Relaxed surfaces of MoWS2Se2 (P-6m2)

Miller indices refer to the conventional cell with roughly a = 3.2 Å, c = 12.2 Å. A slab's termination, or an adsorbate's site, needn't be the most stable one. Unless it was free, the lattice is the bulk crystal's, which may come from another functional.

A (0001) slab (1 Mo, 2 S, 2 Se and 1 W atoms), relaxed in r2SCAN+rVV10 with the first 2 atoms held:
6
Lattice="3.2361 0 0 -1.6181 2.8026 0 0 0 24.3555" pbc="T T F"
Se 0 1.868 10.747
S 1.618 0.934 13.913
Se 0 1.868 7.371
W 1.618 0.934 9.058
Mo 0 1.868 15.449
S 1.618 0.934 16.985

A (11-28) slab (10 Mo, 20 S, 20 Se and 10 W atoms), relaxed in r2SCAN+rVV10:
60
Lattice="5.6052 0 0 0 18.1908 0 0 0 27.3749" pbc="T T F"
Se 1.9 3.468 7.14
S 3.686 12.453 7.584
Se 4.741 2.083 8.304
W 3.571 4.24 8.726
S 0.905 11.263 8.718
Mo 2.041 13.362 8.871
W 0.828 3.471 9.496
Se 1.902 5.831 9.488
Se 1.865 1.112 9.589
S 3.738 10.211 9.834
Mo 4.73 12.433 9.78
S 3.691 14.633 9.785
W 3.815 2.247 10.723
Se 4.663 18.047 10.743
Se 4.742 4.665 10.877
S 0.925 9.03 10.938
Mo 1.838 11.247 10.941
S 0.904 13.47 10.969
W 0.919 1.046 11.938
Se 1.867 3.392 11.855
Se 1.862 16.896 11.914
S 3.732 7.904 12.019
Mo 4.675 10.111 12.047
S 3.739 12.326 12.005
Se 4.661 2.245 13.113
S 0.934 6.759 13.121
Mo 1.873 8.972 13.142
Se 4.669 15.72 13.1
W 3.742 18.075 13.101
S 0.928 11.182 13.162
S 3.731 5.625 14.213
Mo 4.675 7.836 14.233
Se 1.867 1.088 14.275
S 3.736 10.049 14.254
Se 1.859 14.563 14.262
W 0.939 16.923 14.274
Mo 1.872 6.697 15.328
S 0.937 4.482 15.37
S 0.93 8.904 15.356
W 3.721 15.762 15.437
Se 4.67 13.416 15.52
Se 4.665 18.103 15.461
S 3.706 3.338 16.405
Mo 4.641 5.56 16.434
S 3.727 7.778 16.437
Se 1.94 12.142 16.497
Se 1.86 16.951 16.632
W 1.013 14.56 16.652
S 0.935 6.596 17.541
S 0.889 2.174 17.59
Mo 1.927 4.375 17.595
Se 4.668 15.695 17.786
Se 4.705 10.976 17.887
W 3.63 13.337 17.879
Mo 4.843 3.446 18.504
W 0.768 12.567 18.649
S 3.708 5.545 18.657
Se 1.939 14.725 19.071
S 0.883 4.355 19.791
Se 4.703 13.339 20.235

A (10-15) slab (6 Mo, 12 S, 12 Se and 6 W atoms), relaxed in r2SCAN+rVV10 with the first 12 atoms held:
36
Lattice="3.2361 0 0 1.6181 18.9659 0 0 0 24.992" pbc="T T F"
S 3.236 2.055 11.147
Se 1.618 11.09 11.349
W 1.618 13.609 11.338
S 1.618 6.197 11.529
Mo 1.618 3.781 11.653
Se 3.236 15.437 11.956
S 3.236 18.95 13.036
Se 3.236 9.02 13.238
W 3.236 11.538 13.227
S 3.236 4.126 13.418
Mo 3.236 1.71 13.541
Se 1.618 13.366 13.845
S 1.618 9.396 6.606
Se 1.618 0.545 7.135
S 3.236 6.124 7.35
Se 1.618 15.389 7.487
W 1.618 17.809 7.782
Mo 1.618 7.794 7.976
S 1.618 4.071 9.269
Se 3.236 13.225 9.434
W 3.236 15.759 9.435
S 3.236 8.25 9.686
Mo 3.236 5.781 9.797
Se 1.618 17.649 10.146
S 1.618 16.899 14.84
Se 1.618 6.79 15.088
W 1.618 9.389 15.135
S 1.618 2.099 15.298
Mo 3.236 18.673 15.414
Se 3.236 11.223 15.748
W 3.236 7.306 16.911
Mo 1.618 16.686 17.082
S 3.236 0.034 17.219
S 3.236 15.096 17.557
Se 1.618 9.034 17.716
Se 3.236 5.512 18.335

A (10-13) slab (10 Mo, 20 S, 20 Se and 10 W atoms), relaxed in r2SCAN+rVV10 with the first 22 atoms held:
60
Lattice="6.4723 0 0 1.6181 15.2981 0 0 0 26.4468" pbc="T T F"
W 1.618 2.772 11.42
W 4.854 2.772 11.42
Se 3.236 4.696 11.568
Se 6.472 4.696 11.568
S 3.236 8.367 11.746
S 6.472 8.367 11.746
Mo 1.618 10.164 11.81
Mo 4.854 10.164 11.81
Se 1.618 0.334 12.053
Se 4.854 0.334 12.053
S 3.236 10.934 13.435
S 6.472 10.934 13.435
W 3.236 1.231 13.761
W 6.472 1.231 13.761
Se 1.618 3.156 13.909
Se 4.854 3.156 13.909
S 1.618 6.827 14.088
S 4.854 6.827 14.088
Mo 3.236 8.624 14.152
Mo 6.472 8.624 14.152
Se 1.618 14.092 14.394
Se 4.854 14.092 14.394
Se 1.618 3.568 7.354
Se 4.854 5.451 7.69
S 3.28 12.921 7.874
S 6.435 12.918 7.871
W 3.218 4.355 9.104
W 6.491 4.355 9.104
Se 1.618 6.27 9.219
S 4.854 9.832 9.345
S 1.619 9.999 9.358
Mo 3.389 11.683 9.576
Mo 6.321 11.682 9.573
Se 3.247 1.919 9.655
Se 6.461 1.92 9.655
S 1.617 12.501 11.053
S 4.858 12.563 11.197
S 4.854 9.443 15.745
S 1.619 9.391 15.771
W 3.236 14.896 16.179
W 6.472 14.886 16.159
Se 3.261 1.529 16.275
Se 6.447 1.529 16.275
S 3.266 5.27 16.377
S 6.442 5.27 16.377
Mo 4.854 7.155 16.431
Mo 1.619 7.104 16.479
Se 3.234 12.399 16.552
Se 6.473 12.386 16.942
S 3.257 7.928 18.143
S 6.452 7.927 18.143
W 1.858 13.398 18.352
W 4.613 13.397 18.351
Se 1.618 0.142 18.644
Mo 3.523 5.698 18.605
Mo 6.186 5.697 18.604
Se 6.472 15.077 18.783
S 1.618 4.918 19.671
Se 3.237 12.196 20.01
S 4.854 4.635 20.158

A (10-13) slab (10 Mo, 20 S, 20 Se and 10 W atoms), relaxed in r2SCAN+rVV10 with the first 22 atoms held:
60
Lattice="6.4723 0 0 1.6181 15.2981 0 0 0 26.4468" pbc="T T F"
W 1.618 2.772 11.42
W 4.854 2.772 11.42
Se 3.236 4.696 11.568
Se 6.472 4.696 11.568
S 3.236 8.367 11.746
S 6.472 8.367 11.746
Mo 1.618 10.164 11.81
Mo 4.854 10.164 11.81
Se 1.618 0.334 12.053
Se 4.854 0.334 12.053
S 3.236 10.934 13.435
S 6.472 10.934 13.435
W 3.236 1.231 13.761
W 6.472 1.231 13.761
Se 1.618 3.156 13.909
Se 4.854 3.156 13.909
S 1.618 6.827 14.088
S 4.854 6.827 14.088
Mo 3.236 8.624 14.152
Mo 6.472 8.624 14.152
Se 1.618 14.092 14.394
Se 4.854 14.092 14.394
Se 1.618 3.571 7.347
Se 4.854 5.457 7.703
S 3.278 12.911 7.867
S 6.433 12.91 7.866
W 3.208 4.358 9.102
W 6.501 4.358 9.102
Se 1.618 6.278 9.218
S 4.854 9.827 9.346
S 1.619 9.995 9.358
Mo 3.389 11.679 9.573
Mo 6.32 11.678 9.572
Se 3.246 1.92 9.656
Se 6.463 1.921 9.656
S 1.617 12.5 11.05
S 4.856 12.562 11.194
S 1.619 9.413 15.754
S 4.854 9.432 15.753
W 3.236 14.903 16.174
W 6.472 14.891 16.159
Se 3.26 1.534 16.276
Se 6.448 1.534 16.276
S 3.279 5.298 16.372
S 6.429 5.298 16.371
Mo 1.619 7.116 16.448
Mo 4.854 7.152 16.466
Se 3.235 12.406 16.561
Se 6.473 12.395 16.939
S 3.196 7.945 18.109
S 6.513 7.943 18.109
W 1.855 13.399 18.358
W 4.617 13.399 18.357
Se 1.618 0.139 18.647
Mo 3.237 5.706 18.627
Mo 6.472 5.704 18.626
Se 6.472 15.084 18.776
S 1.619 4.181 19.215
Se 3.237 12.198 20.014
S 4.855 5.721 20.256
